Relaxed point defects in In2SnTe (I-42d)

Each is one defect in a periodic cell, named by the atoms that it adds and removes. Nearby atoms may have rearranged, and its site needn't be the most stable one. Unless it was free, the lattice is the bulk crystal's, which may come from another functional.

One interstitial Sn atom (In24Sn13Te12, charge -4), relaxed in r2SCAN:
49
Lattice="3.3039 -9.9116 -6.6977 3.3039 9.9116 -6.6977 9.9116 -3.3039 6.6977" pbc="T T T"
Sn 6.647 -3.448 -10.048
Sn 6.48 3.333 -9.974
In 8.28 -1.815 -8.433
In 4.837 1.77 -8.269
In 5.161 -4.744 -8.059
Sn 9.955 -3.296 -6.75
Te 6.672 -0.009 -6.747
Te 6.611 6.546 -6.661
Te 6.719 -6.684 -6.593
Sn 3.402 -3.197 -6.59
Te 13.119 0.058 -6.572
Sn 3.151 2.966 -6.314
In 4.742 -8.196 -4.98
In 15.146 -4.978 -5.011
In 8.406 -4.891 -4.998
In 8.538 1.582 -4.986
In 4.898 4.828 -5.048
In 11.345 -1.648 -4.94
In 4.659 -1.309 -4.946
Sn 3.177 0.864 -3.943
Sn 9.98 -6.77 -3.648
Te 6.439 -3.286 -3.476
Te 6.608 -9.878 -3.378
Te 13.254 -3.371 -3.417
Te 6.802 3.342 -3.366
Sn 10.002 0.015 -3.146
Te 12.897 -9.41 -2.681
In 11.686 -5.422 -1.901
In 2.141 -1.135 -1.908
In 5.007 1.505 -1.897
In 8.362 -8.105 -1.759
In 8.209 -1.648 -1.77
In 8.431 5.329 -1.819
In 4.936 -5.1 -1.648
In 11.97 1.55 -1.611
In 11.626 -11.657 -1.371
Te 9.923 -3.636 -0.467
Te 10.083 3.559 -0.259
Sn 6.551 -0.052 -0.158
Sn 6.636 -6.671 -0.074
Sn 0.199 -0.094 -0.025
Sn 10.114 -0.488 0.751
In 8.345 1.718 1.302
In 8.187 -4.942 1.49
In 5.091 -1.614 1.616
In 11.686 -8.141 1.702
In 10.095 -2.445 2.851
Sn 6.856 -3.102 3.222
Te 10.049 -6.325 3.278

One interstitial Sn atom (In24Sn13Te12, charge +1, atomic moments summing to 0.5 μB), relaxed in r2SCAN:
49
Lattice="3.3039 -9.9116 -6.6977 3.3039 9.9116 -6.6977 9.9116 -3.3039 6.6977" pbc="T T T"
Sn 6.598 -0.031 -13.363
Te 9.907 -0.016 -10.058
Sn 6.599 -3.299 -10.022
Sn 6.566 3.245 -10.046
In 8.257 -1.771 -8.367
In 4.923 1.72 -8.375
In 5.008 -4.825 -8.322
Te 6.612 -6.664 -6.704
Sn 9.898 -3.283 -6.692
Te 6.634 0.023 -6.681
Te 13.196 -0.034 -6.676
Sn 9.921 3.293 -6.693
Te 6.622 6.586 -6.698
In 8.372 -4.983 -5.083
In 4.823 -1.654 -5.104
In 4.819 -8.281 -5.011
In 14.988 -4.982 -4.999
In 11.406 -1.657 -4.984
In 8.389 1.705 -4.959
In 4.801 5.019 -5.032
Te 6.473 -3.442 -3.464
Te 13.182 -3.336 -3.367
Te 6.595 3.38 -3.365
Sn 9.773 -6.555 -3.266
Sn 9.897 0.011 -3.294
Sn 3.476 -0.085 -3.243
In 8.047 -1.638 -1.868
In 11.785 1.698 -1.896
In 4.903 -5.177 -1.655
In 11.56 -5.094 -1.685
In 5.068 1.584 -1.669
In 8.259 5.143 -1.67
In 11.57 -11.72 -1.619
In 8.221 -8.204 -1.629
In 1.689 -1.493 -1.617
Te 9.907 3.308 -0.063
Sn 13.205 -6.626 -0.033
Te 9.947 -3.228 -0.025
Sn 6.615 -0.037 0.026
Sn 9.932 0.036 -0.009
Sn 13.211 0.025 -0.029
In 11.739 -8.31 1.63
In 8.128 -4.883 1.598
In 5.087 -1.701 1.722
In 8.039 1.725 1.821
In 11.867 -1.684 1.876
Te 10.052 -6.459 3.173
Sn 6.651 -3.316 3.365
Te 9.912 -0.017 3.476

One interstitial Sn atom (In24Sn13Te12, charge -1, atomic moments summing to 0.5 μB), loosely relaxed in r2SCAN:
49
Lattice="3.3039 -9.9116 -6.6977 3.3039 9.9116 -6.6977 9.9116 -3.3039 6.6977" pbc="T T T"
Sn 6.492 -3.501 -10.221
In 8.147 -1.764 -8.837
In 4.585 1.858 -8.791
In 4.889 -4.815 -8.338
Te 7.023 0.708 -7.962
Te 6.577 -6.599 -6.713
Sn 16.505 -3.282 -6.676
Sn 3.342 -3.113 -6.738
Sn 9.568 -2.975 -6.67
Te 6.604 6.593 -6.674
Sn 3.44 3.148 -6.601
Sn 9.812 3.161 -6.586
Sn 7.567 -0.789 -5.617
In 14.965 -4.983 -5.068
In 11.328 -1.45 -5.087
In 4.768 -8.205 -5.001
In 8.326 -4.905 -5.004
In 5.001 -1.667 -4.997
In 4.956 4.841 -5.017
In 8.615 1.687 -4.519
Te 6.721 -9.904 -3.567
Te 13.002 -3.38 -3.587
Sn 3.129 -6.468 -3.506
Sn 9.853 -6.618 -3.383
Sn 3.308 -0.119 -3.362
Te 13.155 3.312 -3.312
Sn 9.838 6.572 -3.301
Te 6.623 3.344 -3.163
Te 6.508 -3.503 -3.142
Sn 10.174 0.002 -2.982
In 11.542 -11.719 -1.692
In 8.18 -8.124 -1.688
In 11.494 -5.081 -1.718
In 8.272 -1.616 -1.688
In 4.892 1.474 -1.681
In 4.8 -5.299 -1.566
In 1.616 -1.524 -1.645
In 8.104 5.274 -1.477
In 11.764 1.57 -1.355
Sn 6.65 -0.005 -0.086
Te 9.931 -9.84 -0.049
Te 9.858 3.333 -0.021
Te 9.881 -3.356 0.056
In 11.652 -8.032 1.543
In 5.203 -1.674 1.599
In 8.025 -4.996 1.689
In 11.686 -1.73 1.725
In 8.101 1.643 1.656
Te 9.891 -0.012 3.336

One interstitial Sn atom (In24Sn13Te12, charge -3, atomic moments summing to 0.5 μB), loosely relaxed in r2SCAN:
49
Lattice="3.3039 -9.9116 -6.6977 3.3039 9.9116 -6.6977 9.9116 -3.3039 6.6977" pbc="T T T"
Sn 6.689 -3.349 -10.105
Sn 6.512 3.357 -10.04
In 8.382 -1.818 -8.465
In 4.961 1.755 -8.314
In 5.145 -4.598 -8.132
Sn 9.996 -3.342 -6.752
Te 6.762 -0.012 -6.754
Te 6.652 -6.617 -6.658
Sn 3.342 -3.125 -6.626
Te 6.586 6.474 -6.598
Te 13.044 0.154 -6.516
Sn 3.277 2.811 -6.305
In 15.187 -4.959 -5.169
In 4.692 -8.221 -5.075
In 8.302 -4.823 -5.04
In 4.623 -1.214 -5.034
In 8.588 1.601 -4.968
In 4.883 4.759 -4.972
In 11.314 -1.681 -4.918
Sn 3.218 0.941 -3.884
Sn 9.872 -6.635 -3.594
Te 13.341 -3.337 -3.486
Te 6.3 -3.248 -3.537
Te 6.611 -9.833 -3.408
Te 6.807 3.262 -3.284
Sn 10.052 0.036 -3.12
Te 12.908 -9.343 -2.783
In 11.735 -5.309 -1.992
In 8.09 -1.604 -1.962
In 2.326 -1.195 -1.882
In 4.998 1.483 -1.754
In 8.297 -8.03 -1.728
In 8.486 5.088 -1.664
In 4.916 -5.11 -1.641
In 12.12 1.475 -1.608
In 11.517 -11.469 -1.36
Te 9.807 -3.542 -0.605
Sn 0.186 -0.027 -0.265
Sn 6.525 -0.193 -0.083
Sn 6.65 -6.566 -0.004
Te 10.047 3.21 -0.041
Sn 10.239 -0.798 0.524
In 8.11 1.565 1.5
In 8.224 -4.839 1.56
In 11.666 -8.079 1.709
In 5.053 -1.752 1.728
In 10.165 -2.42 2.974
Te 10.092 -6.242 3.305
Sn 6.817 -3.178 3.395

Te in place of one Sn atom (In64Sn31Te33, charge +2), relaxed in r2SCAN:
128
Lattice="13.2154 13.2154 0 -13.2154 13.2154 0 0 13.2154 13.3953" pbc="T T T"
Sn -6.603 6.612 0.005
Sn 6.61 6.613 0.002
Sn 0.003 6.651 0.003
Te -3.301 9.915 0.005
Te 3.299 9.904 0.002
Te -13.211 13.213 0.003
Sn -6.569 13.219 0.008
Sn 0.002 13.22 0.004
Sn 6.572 13.222 0.006
Te -3.297 16.513 0.001
Te 3.307 16.506 0.002
Te 9.916 16.51 0.024
Sn 0.002 19.784 0.001
Te 3.3 23.121 0.017
In -1.528 5.018 1.664
In -5.09 8.274 1.667
In 1.521 8.28 1.691
In -8.09 11.567 1.666
In -1.514 11.571 1.673
In 5.071 11.557 1.679
In -5.07 14.877 1.686
In 1.517 14.864 1.674
In 8.091 14.866 1.668
In -8.121 18.184 1.697
In -1.521 18.153 1.688
In 5.093 18.161 1.661
In 1.531 21.415 1.66
In -5.095 21.465 1.701
In -11.635 15.02 1.79
In -1.583 24.637 1.789
Sn 6.592 9.915 3.349
Te -9.919 13.213 3.311
Te 9.916 13.213 3.321
Te 3.321 19.813 3.348
Te 3.294 6.607 3.357
Sn -6.603 9.915 3.358
Sn -0.007 9.925 3.354
Te -3.297 13.21 3.353
Te 3.301 13.21 3.352
Sn -6.601 16.523 3.351
Sn 0.006 16.515 3.352
Sn 6.603 16.528 3.355
Sn 13.104 16.563 3.4
Te -3.293 19.816 3.356
Te 9.898 19.829 3.356
Sn 0.109 23.094 3.391
In -1.643 8.393 5.023
In -4.949 11.438 5.021
In 1.657 11.426 5.016
In -8.249 15.016 5.031
In -1.652 15.003 5.018
In 4.953 14.994 5.019
In -11.554 18.035 5.027
In -4.954 18.036 5.03
In 1.652 18.038 5.014
In 8.258 18.036 5.024
In -8.259 21.608 5.037
In -1.656 21.613 5.026
In 4.963 21.611 5.027
In -4.967 24.618 5.032
In 1.689 24.681 5.067
In -1.684 28.182 5.077
Sn 3.302 9.923 6.699
Te 0.007 13.209 6.696
Sn -3.299 16.516 6.697
Sn 3.319 16.545 6.686
Sn 9.896 16.536 6.719
Te -6.604 19.815 6.698
Te 0.004 19.819 6.689
Te 6.612 19.819 6.7
Sn -3.294 23.136 6.705
Sn 3.323 23.124 6.714
Sn 9.906 23.117 6.687
Te -6.614 26.426 6.704
Te -0.001 26.422 6.711
Te 6.613 26.423 6.705
Sn 3.3 29.732 6.702
Te 0.001 33.027 6.701
In -1.743 11.528 8.334
In 1.755 14.907 8.329
In -4.816 14.869 8.37
In -8.387 18.168 8.365
In -1.806 18.185 8.366
In 4.824 18.182 8.377
In -11.405 21.465 8.368
In -4.824 21.476 8.362
In 1.775 21.483 8.375
In 8.396 21.474 8.373
In -8.393 24.769 8.379
In -1.788 24.776 8.39
In 4.825 24.785 8.384
In -4.825 28.078 8.38
In 1.789 28.087 8.384
In -1.774 31.384 8.384
Sn 3.347 13.332 10.003
Sn -3.304 19.842 10.048
Sn 3.306 19.838 10.042
Sn 9.91 19.827 10.044
Te -6.6 23.13 10.048
Sn 9.879 26.324 10.007
Sn -3.298 26.443 10.049
Sn 3.295 26.428 10.049
Te 6.612 29.717 10.045
Sn 3.308 33.029 10.047
Te 0.004 16.511 10.082
Te 6.62 16.533 10.05
Te 0.001 23.126 10.052
Te 6.605 23.11 10.051
Te 0.002 29.725 10.052
Te 0.008 36.34 10.089
In -1.793 14.801 11.61
In -11.412 24.857 11.611
In -4.963 18.312 11.7
In 1.65 18.348 11.731
In -8.245 21.332 11.699
In 4.949 21.34 11.733
In -1.659 21.359 11.719
In -4.937 24.913 11.715
In 1.649 24.916 11.729
In 8.205 24.902 11.743
In -1.645 27.945 11.727
In 4.942 27.949 11.709
In -8.195 27.962 11.738
In -4.941 31.527 11.737
In 1.665 31.503 11.718
In -1.642 34.517 11.732
Te 3.303 16.511 13.374
Te -3.296 36.335 13.384

Sn in place of one Te atom (In64Sn33Te31, charge -2), relaxed in r2SCAN:
128
Lattice="13.2154 13.2154 0 -13.2154 13.2154 0 0 13.2154 13.3953" pbc="T T T"
Sn -6.605 6.616 0
Sn -0.002 6.617 -0.001
Sn 6.608 6.608 0.002
Sn -6.608 13.218 -0.001
Sn 6.61 13.222 0.002
Te -9.921 16.509 0.01
Te 9.916 16.513 0.004
Sn 0.005 19.828 0
Te -3.298 23.115 0.006
Te 3.308 23.126 0.006
Sn -0.001 26.437 0.052
In -1.497 4.963 1.679
In -5.09 8.276 1.67
In 1.526 8.255 1.674
In -8.132 11.594 1.683
In -1.498 11.574 1.651
In 5.098 11.552 1.666
In -11.727 14.901 1.741
In -5.1 14.878 1.67
In 1.498 14.86 1.654
In 8.127 14.857 1.68
In -8.125 18.171 1.675
In -1.524 18.174 1.665
In 5.093 18.165 1.667
In -5.094 21.473 1.678
In 1.499 21.478 1.683
In -1.494 24.748 1.73
Te -3.309 6.618 3.343
Sn -6.62 9.921 3.343
Sn -0.002 9.916 3.34
Te -3.303 13.206 3.341
Te 3.303 13.208 3.34
Te 9.891 13.203 3.331
Sn 0 16.525 3.341
Sn 6.613 16.528 3.347
Te -3.297 19.822 3.35
Te 3.309 19.807 3.343
Te 3.305 26.419 3.347
Sn -6.62 16.516 3.358
Sn 13.124 16.518 3.413
Te -9.92 19.806 3.357
Sn -6.605 23.133 3.358
Sn 0.081 23.143 3.407
In -1.643 8.395 5.03
In -4.966 11.429 5.023
In 1.657 11.42 5.017
In -8.297 15.019 5.031
In -1.656 15.008 5.018
In 4.962 15.004 5.022
In -11.556 17.978 5.041
In -4.955 18.037 5.011
In 1.643 18.041 5.029
In 8.261 18.044 5.031
In -8.263 21.606 5.017
In 4.96 21.605 5.032
In -1.663 21.666 5.032
In -4.928 24.624 5.031
In 1.58 24.779 5.125
In -1.59 28.07 5.111
Sn 9.945 16.52 6.624
Sn 3.285 23.142 6.633
Sn -3.305 9.917 6.696
Te 0.003 13.208 6.696
Te 6.614 13.214 6.689
Sn -3.304 16.528 6.699
Sn 3.306 16.527 6.697
Te -6.608 19.815 6.687
Te -0.002 19.83 6.702
Te 6.613 19.818 6.703
Sn -9.907 23.131 6.703
Sn -0.006 26.437 6.692
Te 6.599 26.423 6.694
Te 0.004 33.031 6.702
Sn -3.292 23.159 6.765
Sn 3.293 29.709 6.772
In -1.641 24.846 8.274
In 1.642 28.005 8.273
In -1.79 11.561 8.379
In -4.825 14.861 8.362
In 1.792 14.873 8.377
In -8.388 18.174 8.363
In -1.784 18.182 8.373
In 4.829 18.171 8.381
In -11.428 21.47 8.373
In -4.825 21.475 8.355
In 1.808 21.509 8.362
In 8.399 21.473 8.377
In -8.389 24.791 8.369
In 4.772 24.767 8.367
In -4.76 28.095 8.35
In -1.793 31.353 8.365
Sn -3.304 19.84 10.047
Sn 3.3 19.832 10.037
Te 6.609 23.117 10.047
Sn -3.29 26.352 9.979
Sn 3.299 26.521 9.986
Te -6.593 29.722 10.037
Sn -3.295 33.029 10.035
Sn 3.304 33.036 10.05
Sn -3.306 13.222 10.051
Te -6.592 16.521 10.053
Te -0.004 16.512 10.058
Te -6.613 23.119 10.05
Te 0.007 23.114 10.057
Sn -9.912 26.436 10.055
Te 0.01 29.739 10.056
Te 0.003 36.34 10.058
In -1.643 14.711 11.74
In -4.943 18.312 11.724
In 1.663 18.316 11.729
In -8.267 21.342 11.721
In -1.63 21.347 11.709
In 4.959 21.333 11.718
In -11.571 24.937 11.746
In -4.955 24.941 11.71
In 1.689 24.941 11.662
In 8.258 24.908 11.726
In -1.68 27.921 11.658
In 4.963 27.928 11.711
In -8.253 27.959 11.722
In -4.955 31.524 11.718
In 1.636 31.518 11.716
In -1.66 34.544 11.723
Sn 0.002 26.435 13.345
Te -3.299 23.125 13.386
Te 3.304 23.122 13.387
Te -3.301 29.719 13.384
Te 3.307 29.725 13.389

In in place of one Sn atom (In65Sn31Te32, charge -1), relaxed in r2SCAN:
128
Lattice="13.2154 13.2154 0 -13.2154 13.2154 0 0 13.2154 13.3953" pbc="T T T"
In 0.006 0.019 0.003
Te 3.314 3.313 0
Sn -6.609 6.616 0.001
Sn 0 6.593 -0.001
Sn 6.609 6.614 -0.001
Sn 0 13.221 0
Sn 6.627 13.22 0.001
In -11.679 14.814 1.646
In -1.524 24.838 1.626
In -1.517 4.931 1.677
In -5.096 8.26 1.68
In 1.512 8.253 1.667
In -8.136 11.561 1.678
In -1.519 11.561 1.674
In 5.1 11.567 1.671
In -5.105 14.868 1.668
In 1.515 14.875 1.675
In 8.135 14.872 1.685
In -8.121 18.174 1.661
In -1.515 18.183 1.665
In 5.093 18.179 1.68
In -5.093 21.481 1.66
In 1.51 21.506 1.683
Te -3.303 6.602 3.345
Sn -6.614 9.918 3.348
Sn -0.004 9.909 3.349
Te -3.311 13.212 3.349
Sn -13.175 16.504 3.32
Sn -6.616 16.528 3.349
Sn 6.603 16.523 3.348
Te -9.911 19.814 3.346
Te -3.309 19.826 3.346
Te 3.298 19.823 3.346
Sn -0.053 23.157 3.319
Sn 6.612 9.916 3.351
Te 3.302 13.211 3.351
Sn -0.007 16.532 3.35
Te -3.32 26.427 3.374
Te 3.333 26.421 3.387
In -1.66 8.395 5.029
In -4.958 11.417 5.025
In 1.651 11.421 5.026
In -8.251 14.998 5.033
In -1.654 15.008 5.03
In 4.955 15.012 5.029
In -11.576 18.027 5.013
In -4.95 18.03 5.016
In 1.656 18.038 5.026
In 8.263 18.031 5.019
In -8.263 21.615 5.019
In -1.643 21.621 5.015
In 4.951 21.614 5.024
In 1.638 24.623 4.993
In -4.96 24.657 5.025
In -1.641 28.236 4.996
Sn -3.297 9.925 6.707
Te -0.001 13.207 6.699
Te 6.599 13.208 6.696
Sn -9.908 16.53 6.692
Sn -3.305 16.531 6.708
Sn 3.296 16.518 6.705
Sn 9.919 16.515 6.687
Te -6.604 19.817 6.695
Te 0.003 19.825 6.694
Te 6.609 19.816 6.693
Te 13.212 19.813 6.693
Sn -9.908 23.127 6.705
Sn -3.311 23.13 6.69
Sn 3.295 23.14 6.688
Te 0.002 26.425 6.682
Te 6.613 26.42 6.698
In -1.807 11.582 8.394
In -4.814 14.86 8.378
In 1.798 14.856 8.388
In -8.399 18.174 8.376
In -1.775 18.182 8.366
In 4.819 18.17 8.37
In -11.443 21.472 8.364
In -4.82 21.482 8.376
In 1.795 21.475 8.365
In 8.395 21.479 8.369
In -8.408 24.796 8.378
In -1.791 24.785 8.359
In 4.82 24.776 8.363
In -4.826 28.088 8.36
In 1.787 28.082 8.36
In -1.799 31.39 8.362
Te -0.008 9.889 10.014
Te -6.604 16.52 10.047
Te 0.005 16.538 10.016
Sn -9.915 19.837 10.044
Sn -3.311 19.821 10.044
Sn 3.3 19.826 10.045
Sn 9.907 19.826 10.044
Te -6.62 23.123 10.046
Te -0.003 23.123 10.039
Te 6.61 23.129 10.045
Sn -3.315 26.433 10.039
Sn 3.305 26.437 10.04
Te -6.616 29.72 10.046
Te -0.004 29.733 10.039
Sn -3.285 13.27 10.073
Sn -9.948 26.39 10.072
In -4.959 18.312 11.733
In 1.658 18.295 11.714
In -8.262 21.338 11.729
In -1.646 21.326 11.716
In 4.964 21.334 11.708
In -4.965 24.918 11.724
In 1.654 24.915 11.717
In 8.285 24.923 11.71
In -8.294 27.937 11.707
In -1.655 27.943 11.711
In 4.966 27.941 11.72
In -4.965 31.523 11.711
In 1.647 31.533 11.721
In -1.659 34.566 11.706
In -1.593 14.747 11.752
In -11.625 24.903 11.762
Te -9.898 23.11 13.393
Te -3.302 23.114 13.39
Te 3.31 23.117 13.39
Te 9.898 23.109 13.388
Sn -6.628 26.437 13.391
Te -3.305 29.728 13.389
Te 3.309 29.732 13.39
Te 9.891 29.742 13.39
Sn 0.001 33.066 13.393
